Relaxed structures from a DFT study of the Si vacancy at the Si core of the basal 90° Shockley partial in SiC (P63mc)

They can include metastable forms and reference structures, such as a clean host or a free molecule. Learned potentials proposed many of the starting structures, and made any amorphous part.

The defect in the dipole's cell (C448Si447, charge -2), relaxed in r2SCAN:
895
Lattice="19.5304 -20.1947 -1.4829 17.7455 20.1947 1.5496 0 0 12.3107" pbc="T T T"
C 7.005 -2.978 -0.083
Si 5.324 -2.254 -0.101
C 19.09 -17.969 -0.025
Si 20.885 -17.348 -0.028
C 20.978 -15.453 -0.005
C 15.69 -15.416 0.001
Si 17.455 -14.801 0.002
Si 22.769 -14.83 -0.001
C 17.501 -12.904 0.02
C 22.812 -12.925 0.024
Si 15.737 -12.271 0.021
Si 21.038 -12.288 0.023
Si 26.387 -12.319 0.045
C 10.429 -10.41 0.027
C 15.738 -10.388 0.038
C 21.051 -10.393 0.04
Si 13.963 -9.775 0.037
Si 19.271 -9.76 0.042
Si 24.616 -9.753 0.047
C 8.646 -7.948 0.006
C 29.968 -7.834 0.049
Si 10.419 -7.356 0.039
C 31.796 -5.317 0.018
Si 6.929 -4.852 -0.032
Si 28.176 -4.589 0.043
C 33.7 -2.798 -0.002
C 28.157 -2.667 0.027
Si 31.908 -2.128 -0.005
C 26.397 -10.405 0.05
C 13.942 -7.894 0.053
C 19.25 -7.862 0.059
C 24.611 -7.841 0.06
Si 15.697 -7.256 0.061
Si 21.023 -7.231 0.062
Si 26.395 -7.185 0.061
C 10.41 -5.505 0.063
C 15.646 -5.371 0.083
C 20.971 -5.34 0.08
C 26.378 -5.277 0.072
Si 12.138 -4.817 0.084
Si 17.396 -4.726 0.086
Si 22.744 -4.694 0.083
C 12.083 -2.931 0.131
C 17.283 -2.833 0.106
C 22.635 -2.803 0.105
Si 15.489 -2.218 0.119
Si 20.814 -2.19 0.104
Si 26.297 -2.094 0.114
C 15.266 -0.333 0.146
C 20.612 -0.306 0.118
Si 18.801 0.321 0.117
Si 24.203 0.375 0.132
Si 10.319 -2.407 0.157
C 26.114 -0.208 0.204
Si 13.437 0.278 0.195
C 9.897 -0.574 0.454
C 8.306 -0.559 1.102
C 4.427 -2.875 1.45
Si 7.885 -2.391 1.442
C 2.919 -0.318 1.418
Si 4.747 0.291 1.369
C 4.931 2.181 1.433
Si 6.772 2.765 1.44
Si 18.233 -17.332 1.52
C 23.653 -15.474 1.534
C 18.328 -15.438 1.537
Si 14.831 -14.771 1.539
Si 20.104 -14.813 1.538
Si 7.764 -7.35 1.539
C 7.776 -5.493 1.522
C 31.004 -2.794 1.536
Si 2.699 -2.213 1.455
Si 34.638 -2.178 1.533
Si 29.231 -2.008 1.518
C 29.713 -0.295 1.509
C 34.848 -0.285 1.499
Si 36.652 0.334 1.508
Si 31.355 0.373 1.491
C 31.585 2.28 1.533
Si 33.336 2.882 1.534
Si 28.205 3.015 1.516
C 6.818 4.672 1.495
C 12.206 9.774 1.549
Si 10.427 10.436 1.542
Si 15.775 10.41 1.55
C 15.794 12.312 1.53
C 21.097 12.283 1.535
Si 17.577 12.935 1.528
Si 22.868 12.887 1.536
Si 12.232 12.98 1.522
C 17.633 14.828 1.508
C 22.903 14.765 1.513
Si 14.074 15.499 1.505
Si 19.422 15.454 1.503
C 19.539 17.351 1.473
Si 17.789 17.998 1.477
C 25.486 -12.951 1.577
C 14.86 -12.883 1.558
C 20.151 -12.913 1.559
Si 13.092 -12.267 1.558
Si 18.381 -12.282 1.561
Si 23.709 -12.299 1.568
C 13.089 -10.396 1.573
C 18.389 -10.391 1.578
C 23.723 -10.395 1.583
Si 11.313 -9.804 1.568
Si 16.613 -9.761 1.579
Si 21.941 -9.756 1.583
Si 27.289 -9.751 1.592
C 11.302 -7.939 1.578
C 16.589 -7.87 1.597
C 21.927 -7.853 1.598
C 27.293 -7.83 1.597
Si 13.054 -7.295 1.594
Si 18.353 -7.241 1.601
Si 23.708 -7.211 1.601
Si 29.077 -7.173 1.59
C 13.019 -5.42 1.619
C 18.298 -5.353 1.62
C 23.667 -5.315 1.616
C 29.09 -5.256 1.58
Si 9.539 -4.917 1.603
Si 14.754 -4.75 1.627
Si 20.06 -4.713 1.622
Si 30.919 -4.663 1.564
Si 25.452 -4.646 1.615
C 19.944 -2.821 1.64
C 25.369 -2.746 1.639
Si 18.139 -2.201 1.645
Si 23.524 -2.16 1.641
Si 21.485 0.337 1.644
C 10.514 2.084 1.649
C 15.952 2.201 1.644
C 21.283 2.226 1.626
C 26.456 2.388 1.641
Si 12.31 2.768 1.645
Si 17.72 2.835 1.63
Si 23.031 2.865 1.622
C 12.241 4.67 1.602
C 17.625 4.724 1.604
C 22.941 4.754 1.597
C 28.178 4.894 1.574
Si 8.625 5.284 1.56
Si 14.027 5.33 1.6
Si 19.393 5.361 1.599
Si 24.691 5.414 1.582
Si 29.946 5.457 1.553
C 8.635 7.214 1.554
C 13.995 7.237 1.576
C 19.344 7.256 1.579
C 24.652 7.294 1.573
C 29.957 7.335 1.57
Si 12.206 7.863 1.568
Si 17.564 7.879 1.575
Si 22.88 7.887 1.574
Si 28.182 7.92 1.569
C 17.55 9.771 1.556
C 22.858 9.764 1.561
Si 21.091 10.394 1.555
Si 26.398 10.38 1.566
C 9.554 -3.086 1.667
C 14.655 -2.856 1.657
Si 12.87 -2.259 1.679
C 17.94 -0.316 1.656
C 23.314 -0.278 1.657
Si 16.124 0.309 1.674
C 12.583 -0.376 1.761
Si 10.708 0.185 1.892
Si 26.763 0.554 1.852
Si 7.485 0.206 2.75
Si 28.894 0.551 2.828
C 5.611 -0.36 2.88
Si 6.929 -4.852 3.046
C 7.004 -2.978 2.995
Si 5.323 -2.254 2.977
C 32.265 -0.255 3.03
Si 2.054 0.32 2.966
C 7.682 2.103 2.969
C 2.231 2.212 2.989
Si 4.045 2.823 2.981
Si 5.926 5.329 3.035
C 14.961 14.845 3.046
C 20.281 14.809 3.047
Si 22.061 15.422 3.043
Si 16.761 15.471 3.043
C 16.875 17.367 3.02
C 19.098 -17.968 3.057
Si 20.89 -17.347 3.052
C 20.981 -15.452 3.074
C 15.69 -15.417 3.076
Si 17.458 -14.8 3.078
Si 22.77 -14.83 3.078
C 17.5 -12.904 3.097
C 22.813 -12.925 3.102
Si 15.735 -12.273 3.098
Si 21.039 -12.288 3.101
Si 26.387 -12.318 3.123
C 10.43 -10.406 3.106
C 15.737 -10.39 3.115
C 21.051 -10.392 3.118
C 26.397 -10.403 3.128
Si 13.963 -9.774 3.115
Si 19.272 -9.759 3.12
Si 24.617 -9.751 3.125
C 8.646 -7.948 3.084
C 13.942 -7.894 3.131
C 19.251 -7.862 3.137
C 24.613 -7.837 3.137
C 29.97 -7.835 3.129
Si 10.419 -7.355 3.117
Si 15.697 -7.255 3.138
Si 21.024 -7.23 3.14
Si 26.398 -7.179 3.137
C 10.41 -5.505 3.14
C 26.381 -5.266 3.147
C 31.807 -5.325 3.11
Si 28.179 -4.569 3.112
C 33.725 -2.81 3.083
C 28.163 -2.62 3.087
Si 31.947 -2.131 3.056
Si 34.027 0.353 3.054
C 34.206 2.246 3.068
C 29.023 2.413 3.07
Si 9.545 2.69 3.139
Si 30.768 2.95 3.064
C 9.529 4.623 3.118
C 14.944 4.708 3.145
C 20.29 4.734 3.14
C 25.554 4.834 3.133
C 30.818 4.833 3.09
Si 11.323 5.295 3.131
Si 16.72 5.351 3.139
Si 22.049 5.375 3.133
Si 27.309 5.476 3.099
C 11.312 7.216 3.109
C 16.676 7.25 3.117
C 22.003 7.264 3.116
C 27.294 7.342 3.112
Si 9.53 7.863 3.094
Si 14.888 7.873 3.112
Si 20.228 7.88 3.114
Si 25.524 7.912 3.112
C 9.536 9.781 3.082
C 14.882 9.772 3.092
C 20.208 9.766 3.097
C 25.509 9.777 3.105
Si 13.103 10.419 3.085
Si 18.438 10.404 3.091
Si 23.738 10.385 3.098
C 13.12 12.329 3.067
C 18.453 12.3 3.071
C 23.736 12.261 3.08
Si 20.229 12.919 3.069
Si 14.91 12.951 3.065
C 15.646 -5.37 3.161
C 20.972 -5.338 3.157
Si 12.138 -4.817 3.162
Si 17.396 -4.725 3.163
Si 22.745 -4.691 3.158
C 12.083 -2.931 3.209
C 17.284 -2.832 3.183
C 22.635 -2.797 3.176
Si 10.319 -2.407 3.235
Si 15.489 -2.218 3.197
Si 20.814 -2.187 3.177
Si 26.249 -2.079 3.188
C 15.268 -0.332 3.223
C 20.616 -0.302 3.183
Si 18.802 0.322 3.187
Si 24.103 0.364 3.234
C 13.254 2.17 3.196
C 18.625 2.214 3.17
C 23.886 2.255 3.175
Si 15.032 2.817 3.178
Si 20.383 2.846 3.162
Si 25.595 2.965 3.156
C 25.883 -0.227 3.321
Si 13.438 0.279 3.272
C 9.897 -0.573 3.531
C 8.306 -0.559 4.179
Si 4.745 0.291 4.449
C 4.426 -2.874 4.529
Si 7.885 -2.391 4.52
Si 2.697 -2.213 4.534
C 2.914 -0.318 4.499
C 29.622 -0.176 4.45
Si 31.405 0.387 4.537
C 4.93 2.182 4.512
Si 6.772 2.765 4.518
C 17.989 19.893 4.531
Si 18.232 -17.333 4.598
C 23.653 -15.474 4.613
C 18.326 -15.439 4.615
Si 14.829 -14.774 4.616
Si 20.103 -14.814 4.616
C 14.858 -12.887 4.634
C 20.15 -12.913 4.636
Si 13.091 -12.268 4.635
Si 18.38 -12.282 4.638
Si 23.709 -12.298 4.646
C 13.089 -10.397 4.65
Si 11.314 -9.802 4.647
Si 7.764 -7.35 4.617
C 7.776 -5.492 4.6
Si 30.915 -4.653 4.641
C 30.989 -2.756 4.614
Si 34.653 -2.18 4.614
Si 29.201 -2.029 4.577
C 34.881 -0.289 4.598
Si 36.669 0.334 4.597
C 31.59 2.283 4.602
Si 33.353 2.884 4.607
Si 28.179 3.023 4.604
C 6.818 4.672 4.573
C 28.181 4.88 4.631
Si 8.625 5.284 4.638
Si 29.949 5.456 4.626
C 8.635 7.214 4.632
C 29.955 7.331 4.645
Si 12.206 7.863 4.646
Si 28.181 7.927 4.646
C 12.207 9.774 4.627
C 17.551 9.77 4.634
C 22.855 9.767 4.639
Si 10.428 10.436 4.621
Si 15.775 10.409 4.628
Si 21.089 10.396 4.633
Si 26.397 10.381 4.644
C 15.794 12.311 4.608
C 21.095 12.284 4.613
Si 17.577 12.935 4.606
Si 22.867 12.887 4.614
Si 12.236 12.976 4.608
C 17.633 14.826 4.586
C 22.902 14.765 4.591
Si 14.085 15.493 4.585
Si 19.422 15.454 4.581
C 19.541 17.351 4.551
Si 17.791 17.998 4.554
C 25.486 -12.95 4.655
C 18.388 -10.391 4.655
C 23.723 -10.394 4.66
Si 16.613 -9.762 4.657
Si 21.941 -9.756 4.66
Si 27.29 -9.75 4.669
C 11.302 -7.938 4.656
C 16.589 -7.87 4.674
C 21.927 -7.853 4.676
C 27.293 -7.826 4.674
Si 13.054 -7.295 4.671
Si 18.354 -7.24 4.678
Si 23.707 -7.211 4.678
Si 29.077 -7.17 4.665
C 13.02 -5.419 4.697
C 18.298 -5.352 4.698
C 23.665 -5.314 4.694
C 29.089 -5.244 4.653
Si 9.539 -4.917 4.681
Si 14.754 -4.749 4.704
Si 20.06 -4.711 4.699
Si 25.448 -4.647 4.693
C 9.554 -3.086 4.745
C 14.655 -2.856 4.734
C 19.945 -2.817 4.716
C 25.353 -2.752 4.721
Si 18.139 -2.2 4.722
Si 23.503 -2.156 4.722
C 17.944 -0.314 4.732
Si 21.447 0.337 4.734
C 10.514 2.084 4.726
C 15.953 2.202 4.721
C 21.263 2.227 4.709
C 26.438 2.391 4.703
Si 12.311 2.768 4.723
Si 17.721 2.835 4.708
Si 23.006 2.871 4.704
C 12.242 4.67 4.68
C 17.626 4.724 4.682
C 22.93 4.759 4.679
Si 14.028 5.33 4.678
Si 19.394 5.361 4.677
Si 24.674 5.431 4.665
C 13.995 7.237 4.654
C 19.346 7.255 4.656
C 24.645 7.305 4.654
Si 17.565 7.878 4.653
Si 22.874 7.892 4.653
Si 12.871 -2.259 4.757
C 12.584 -0.376 4.838
C 23.237 -0.279 4.757
Si 16.126 0.309 4.751
Si 26.645 0.542 4.914
Si 10.709 0.185 4.969
Si 7.486 0.206 5.827
Si 28.827 0.557 5.917
C 5.611 -0.36 5.958
C 7.683 2.103 6.047
C 19.084 -17.969 6.14
Si 20.883 -17.348 6.132
Si 6.929 -4.852 6.124
C 7.005 -2.978 6.072
Si 5.324 -2.254 6.055
Si 31.947 -2.143 6.146
C 32.231 -0.26 6.099
Si 2.053 0.32 6.052
Si 34.016 0.351 6.127
C 2.23 2.212 6.071
C 34.201 2.243 6.146
C 29.006 2.408 6.135
Si 4.045 2.823 6.06
Si 30.763 2.947 6.138
Si 5.926 5.329 6.113
C 13.123 12.325 6.149
C 18.452 12.301 6.149
Si 14.913 12.948 6.145
Si 20.228 12.919 6.147
C 14.967 14.841 6.128
C 20.28 14.809 6.125
Si 22.061 15.423 6.121
Si 16.765 15.469 6.123
C 16.884 17.364 6.102
C 20.977 -15.453 6.152
C 15.686 -15.419 6.152
Si 17.454 -14.802 6.156
Si 22.768 -14.831 6.155
C 17.498 -12.905 6.174
C 22.812 -12.925 6.179
Si 15.734 -12.274 6.176
Si 21.038 -12.289 6.179
Si 26.387 -12.318 6.2
C 10.429 -10.408 6.182
C 15.737 -10.391 6.192
C 21.05 -10.393 6.195
C 26.397 -10.403 6.205
Si 13.963 -9.775 6.192
Si 19.271 -9.76 6.198
Si 24.617 -9.751 6.202
C 8.646 -7.948 6.162
C 13.942 -7.894 6.208
C 19.25 -7.862 6.214
C 24.613 -7.837 6.215
C 29.97 -7.833 6.204
Si 10.419 -7.355 6.195
Si 15.698 -7.255 6.216
Si 21.023 -7.23 6.217
Si 26.398 -7.18 6.215
C 10.41 -5.504 6.218
C 15.647 -5.37 6.238
C 20.969 -5.339 6.235
C 26.38 -5.266 6.225
C 31.804 -5.318 6.185
Si 12.138 -4.817 6.239
Si 17.397 -4.725 6.241
Si 22.741 -4.692 6.238
Si 28.176 -4.575 6.187
C 33.72 -2.81 6.159
C 28.16 -2.609 6.155
C 23.874 2.258 6.248
Si 9.545 2.69 6.217
Si 20.379 2.847 6.247
Si 25.577 2.976 6.231
C 9.529 4.623 6.196
C 14.944 4.708 6.222
C 20.288 4.735 6.222
C 25.55 4.84 6.205
C 30.812 4.827 6.162
Si 11.323 5.295 6.209
Si 16.721 5.351 6.217
Si 22.046 5.376 6.216
Si 27.307 5.472 6.172
C 11.312 7.217 6.187
C 16.676 7.25 6.195
C 22.001 7.266 6.197
C 27.296 7.337 6.182
Si 9.53 7.863 6.171
Si 14.889 7.872 6.19
Si 20.226 7.881 6.193
Si 25.523 7.911 6.191
C 9.536 9.781 6.16
C 14.883 9.771 6.171
C 20.207 9.767 6.175
C 25.51 9.776 6.184
Si 13.104 10.417 6.164
Si 18.438 10.404 6.17
Si 23.738 10.385 6.176
C 23.736 12.261 6.157
C 12.084 -2.931 6.286
C 17.286 -2.831 6.261
C 22.627 -2.799 6.259
Si 10.319 -2.407 6.312
Si 15.49 -2.217 6.274
Si 20.808 -2.186 6.259
Si 26.226 -2.08 6.261
C 15.27 -0.332 6.301
C 20.6 -0.302 6.277
Si 13.439 0.279 6.35
Si 18.795 0.322 6.273
Si 24.057 0.365 6.313
C 13.255 2.17 6.274
C 18.622 2.214 6.253
Si 15.033 2.817 6.257
C 25.828 -0.229 6.392
C 9.898 -0.574 6.609
C 8.307 -0.559 7.257
C 29.618 -0.215 7.455
Si 4.748 0.291 7.527
C 4.427 -2.875 7.607
Si 7.886 -2.391 7.598
Si 2.699 -2.213 7.613
C 2.919 -0.318 7.578
Si 31.379 0.388 7.615
C 4.932 2.181 7.59
Si 6.773 2.765 7.595
C 19.54 17.351 7.632
Si 17.789 17.998 7.637
C 17.985 19.894 7.625
Si 18.214 -17.336 7.681
C 23.652 -15.475 7.69
C 18.318 -15.442 7.693
Si 14.826 -14.775 7.696
Si 20.099 -14.816 7.694
C 25.486 -12.951 7.732
C 14.858 -12.887 7.712
C 20.148 -12.915 7.714
Si 13.091 -12.27 7.715
Si 18.379 -12.284 7.716
Si 23.709 -12.299 7.723
C 13.089 -10.398 7.727
C 18.388 -10.392 7.733
C 23.723 -10.395 7.737
Si 11.314 -9.805 7.725
Si 16.613 -9.762 7.734
Si 21.94 -9.757 7.738
Si 27.289 -9.751 7.747
C 11.302 -7.94 7.734
Si 7.765 -7.351 7.694
Si 13.054 -7.295 7.749
Si 29.076 -7.174 7.741
C 7.776 -5.493 7.677
C 29.085 -5.252 7.727
Si 30.91 -4.657 7.721
C 30.978 -2.764 7.694
Si 34.631 -2.177 7.701
Si 29.187 -2.061 7.663
C 34.822 -0.283 7.695
Si 36.642 0.335 7.685
C 31.58 2.28 7.671
Si 33.344 2.883 7.684
Si 28.166 3.035 7.683
C 6.818 4.672 7.65
C 28.18 4.885 7.7
Si 8.625 5.284 7.716
Si 29.948 5.457 7.705
C 8.635 7.214 7.71
C 13.995 7.237 7.732
C 19.345 7.256 7.735
C 24.648 7.298 7.735
C 29.955 7.331 7.721
Si 12.206 7.863 7.724
Si 17.564 7.879 7.731
Si 22.877 7.889 7.733
Si 28.18 7.924 7.723
C 12.206 9.774 7.706
C 17.55 9.771 7.712
C 22.857 9.765 7.717
Si 10.428 10.436 7.697
Si 15.775 10.41 7.707
Si 21.09 10.395 7.711
Si 26.398 10.38 7.722
C 15.794 12.312 7.689
C 21.096 12.284 7.69
Si 17.577 12.935 7.686
Si 22.868 12.887 7.691
Si 12.235 12.978 7.684
C 17.633 14.827 7.667
C 22.902 14.765 7.668
Si 14.085 15.491 7.663
Si 19.422 15.454 7.66
C 16.589 -7.87 7.752
C 21.926 -7.854 7.753
C 27.292 -7.829 7.751
Si 18.353 -7.241 7.756
Si 23.705 -7.213 7.756
C 13.019 -5.42 7.774
C 18.298 -5.352 7.776
C 23.662 -5.317 7.771
Si 9.539 -4.917 7.758
Si 14.754 -4.75 7.782
Si 20.059 -4.712 7.778
Si 25.444 -4.652 7.772
C 9.554 -3.086 7.822
C 14.655 -2.856 7.812
C 19.944 -2.819 7.798
C 25.345 -2.757 7.795
Si 12.871 -2.259 7.834
Si 18.138 -2.2 7.802
Si 23.499 -2.158 7.803
C 17.94 -0.315 7.816
Si 16.124 0.309 7.832
Si 21.451 0.336 7.825
C 10.514 2.084 7.804
C 15.952 2.202 7.801
C 21.27 2.227 7.792
C 26.426 2.407 7.761
Si 12.311 2.768 7.8
Si 17.719 2.835 7.789
Si 23.016 2.87 7.791
C 12.242 4.67 7.757
C 17.625 4.724 7.762
C 22.935 4.757 7.76
Si 14.027 5.33 7.755
Si 19.393 5.361 7.757
Si 24.682 5.422 7.753
C 12.584 -0.376 7.916
C 23.247 -0.279 7.857
Si 26.618 0.553 7.936
Si 10.709 0.185 8.047
Si 7.487 0.206 8.905
Si 28.776 0.564 8.88
C 5.613 -0.361 9.036
C 7.005 -2.978 9.15
Si 5.325 -2.254 9.133
Si 2.052 0.32 9.125
C 7.683 2.103 9.124
C 2.229 2.211 9.147
Si 4.044 2.823 9.137
C 19.084 -17.969 9.212
Si 20.882 -17.348 9.207
C 20.976 -15.454 9.228
C 15.677 -15.42 9.233
Si 17.448 -14.805 9.235
Si 22.768 -14.831 9.232
C 8.646 -7.949 9.239
Si 6.929 -4.852 9.201
C 33.688 -2.792 9.242
C 28.133 -2.657 9.217
Si 31.896 -2.125 9.244
C 32.077 -0.234 9.239
Si 33.936 0.359 9.238
C 34.17 2.245 9.233
C 29.008 2.399 9.184
Si 30.751 2.949 9.214
C 30.811 4.828 9.237
Si 5.925 5.329 9.191
Si 9.53 7.863 9.249
C 9.536 9.782 9.237
C 14.881 9.772 9.249
Si 13.102 10.42 9.243
Si 18.438 10.404 9.247
C 13.12 12.331 9.228
C 18.453 12.3 9.228
C 23.736 12.26 9.235
Si 20.229 12.919 9.225
Si 14.911 12.952 9.225
C 14.96 14.847 9.21
C 20.281 14.809 9.203
Si 22.062 15.422 9.199
Si 16.76 15.472 9.202
C 16.869 17.37 9.182
C 17.497 -12.906 9.252
C 22.811 -12.926 9.256
Si 15.734 -12.272 9.255
Si 21.037 -12.289 9.256
Si 26.386 -12.319 9.278
C 10.43 -10.411 9.26
C 15.737 -10.389 9.268
C 21.05 -10.393 9.273
C 26.396 -10.404 9.282
Si 13.962 -9.776 9.27
Si 19.271 -9.76 9.275
Si 24.616 -9.753 9.28
C 13.942 -7.894 9.286
C 19.25 -7.863 9.292
C 24.61 -7.841 9.292
C 29.968 -7.833 9.282
Si 10.42 -7.356 9.272
Si 15.697 -7.256 9.293
Si 21.023 -7.231 9.295
Si 26.393 -7.186 9.293
C 10.411 -5.505 9.295
C 15.646 -5.371 9.316
C 20.97 -5.34 9.313
C 26.372 -5.277 9.302
C 31.792 -5.306 9.27
Si 12.138 -4.817 9.317
Si 17.396 -4.725 9.319
Si 22.743 -4.694 9.318
Si 28.164 -4.592 9.261
C 17.284 -2.833 9.34
C 22.632 -2.801 9.343
Si 20.811 -2.188 9.341
Si 26.235 -2.091 9.328
C 18.625 2.214 9.332
C 23.904 2.254 9.333
Si 9.546 2.69 9.294
Si 15.032 2.817 9.335
Si 20.383 2.846 9.327
Si 25.623 2.947 9.327
C 9.529 4.623 9.273
C 14.943 4.708 9.3
C 20.289 4.735 9.3
C 25.565 4.821 9.293
Si 11.323 5.294 9.287
Si 16.72 5.352 9.295
Si 22.049 5.375 9.296
Si 27.317 5.465 9.259
C 11.312 7.216 9.264
C 16.675 7.251 9.273
C 22.002 7.265 9.275
C 27.298 7.334 9.258
Si 14.888 7.873 9.268
Si 20.227 7.88 9.271
Si 25.527 7.91 9.269
C 20.208 9.766 9.253
C 25.511 9.775 9.262
Si 23.739 10.384 9.254
C 12.084 -2.931 9.363
Si 10.319 -2.407 9.39
Si 15.489 -2.218 9.353
C 15.267 -0.332 9.38
C 20.606 -0.304 9.362
Si 13.437 0.279 9.428
Si 18.797 0.322 9.355
Si 24.119 0.363 9.404
C 13.254 2.17 9.352
C 25.917 -0.229 9.477
C 9.898 -0.574 9.686
C 8.307 -0.559 10.334
C 29.052 -0.155 10.557
Si 4.748 0.291 10.603
C 4.427 -2.875 10.683
Si 7.886 -2.392 10.675
Si 2.699 -2.213 10.689
C 2.919 -0.319 10.652
C 34.837 -0.285 10.747
Si 36.645 0.335 10.749
C 4.932 2.181 10.667
Si 6.773 2.765 10.673
C 6.818 4.672 10.728
C 17.633 14.828 10.743
C 22.903 14.764 10.746
Si 14.072 15.502 10.744
Si 19.422 15.454 10.737
C 19.538 17.352 10.708
Si 17.788 17.999 10.714
C 17.984 19.893 10.695
Si 18.217 -17.335 10.752
C 23.652 -15.475 10.767
C 18.32 -15.44 10.769
Si 14.826 -14.768 10.779
Si 20.1 -14.815 10.771
C 25.486 -12.951 10.81
C 14.864 -12.879 10.792
C 20.149 -12.914 10.791
Si 13.093 -12.27 10.793
Si 18.379 -12.283 10.794
Si 23.709 -12.299 10.801
C 13.089 -10.398 10.805
C 18.388 -10.392 10.81
C 23.723 -10.396 10.815
Si 11.314 -9.805 10.802
Si 16.612 -9.762 10.812
Si 21.94 -9.757 10.815
Si 27.289 -9.752 10.825
C 11.302 -7.94 10.811
C 16.589 -7.871 10.829
C 21.926 -7.854 10.831
C 27.29 -7.831 10.829
Si 7.765 -7.351 10.772
Si 13.054 -7.296 10.827
Si 18.353 -7.241 10.834
Si 23.707 -7.213 10.834
Si 29.073 -7.174 10.82
C 7.776 -5.493 10.755
C 29.075 -5.255 10.806
Si 9.539 -4.917 10.836
Si 30.883 -4.631 10.801
C 30.913 -2.708 10.777
Si 34.632 -2.175 10.773
Si 29.058 -2.019 10.763
Si 31.128 0.447 10.79
C 26.521 2.321 10.841
C 31.526 2.301 10.77
Si 33.308 2.879 10.774
Si 28.239 2.988 10.821
C 12.241 4.67 10.835
C 17.625 4.724 10.839
C 22.94 4.756 10.836
C 28.191 4.872 10.77
Si 8.625 5.284 10.793
Si 14.027 5.33 10.833
Si 19.393 5.362 10.834
Si 24.69 5.418 10.827
Si 29.952 5.449 10.793
C 8.635 7.214 10.787
C 13.994 7.237 10.81
C 19.344 7.256 10.813
C 24.651 7.296 10.81
C 29.959 7.329 10.799
Si 12.205 7.863 10.801
Si 17.564 7.879 10.809
Si 22.879 7.888 10.81
Si 28.184 7.919 10.801
C 12.205 9.774 10.783
C 17.55 9.771 10.789
C 22.858 9.764 10.795
Si 10.428 10.436 10.775
Si 15.775 10.41 10.784
Si 21.091 10.395 10.788
Si 26.399 10.379 10.8
C 15.795 12.312 10.765
C 21.097 12.283 10.768
Si 17.577 12.935 10.763
Si 22.868 12.886 10.769
Si 12.231 12.984 10.766
C 13.019 -5.42 10.852
C 18.298 -5.353 10.853
C 23.666 -5.316 10.85
Si 14.754 -4.75 10.86
Si 20.059 -4.714 10.856
Si 25.452 -4.65 10.854
C 9.555 -3.086 10.9
C 14.655 -2.857 10.89
C 19.944 -2.821 10.876
C 25.37 -2.75 10.883
Si 12.87 -2.259 10.912
Si 18.138 -2.202 10.88
Si 23.519 -2.163 10.884
C 17.939 -0.316 10.894
C 23.288 -0.284 10.931
Si 16.124 0.309 10.909
Si 21.474 0.334 10.901
C 10.514 2.084 10.881
C 15.952 2.201 10.878
C 21.281 2.226 10.868
Si 12.31 2.768 10.878
Si 17.72 2.835 10.866
Si 23.029 2.868 10.864
C 12.583 -0.376 10.994
Si 26.955 0.477 10.97
Si 10.709 0.185 11.125
Si 7.486 0.206 11.983
C 5.613 -0.361 12.113
C 32.15 -0.246 12.236
Si 2.053 0.32 12.199
C 7.683 2.103 12.202
C 2.23 2.211 12.221
Si 4.045 2.823 12.214
Si 33.962 0.357 12.27
C 34.18 2.244 12.299
C 28.997 2.462 12.335
Si 30.698 2.944 12.333
C 30.824 4.844 12.329
Si 5.925 5.329 12.268
Si 27.33 5.454 12.331
C 11.312 7.216 12.342
C 27.302 7.328 12.337
Si 9.53 7.862 12.327
Si 14.888 7.873 12.345
Si 20.228 7.88 12.348
Si 25.531 7.907 12.344
C 9.535 9.781 12.315
C 14.882 9.771 12.326
C 20.208 9.766 12.33
C 25.512 9.773 12.339
Si 13.103 10.418 12.318
Si 18.438 10.404 12.325
Si 23.74 10.383 12.331
C 13.121 12.326 12.301
C 18.453 12.3 12.304
C 23.737 12.259 12.313
Si 20.229 12.919 12.303
Si 14.91 12.953 12.3
C 14.96 14.849 12.281
C 20.281 14.808 12.28
Si 22.062 15.422 12.276
Si 16.76 15.472 12.278
C 16.87 17.37 12.255
C 13.254 2.17 12.43
C 18.627 2.214 12.407
C 23.924 2.254 12.397
Si 9.545 2.69 12.372
Si 15.031 2.817 12.412
Si 20.386 2.846 12.399
Si 25.65 2.929 12.384
C 9.529 4.623 12.351
C 14.943 4.708 12.378
C 20.29 4.734 12.375
C 25.576 4.809 12.354
Si 11.323 5.294 12.364
Si 16.719 5.352 12.372
Si 22.05 5.374 12.369
C 16.675 7.25 12.35
C 22.002 7.264 12.351
C 17.987 19.893 13.764
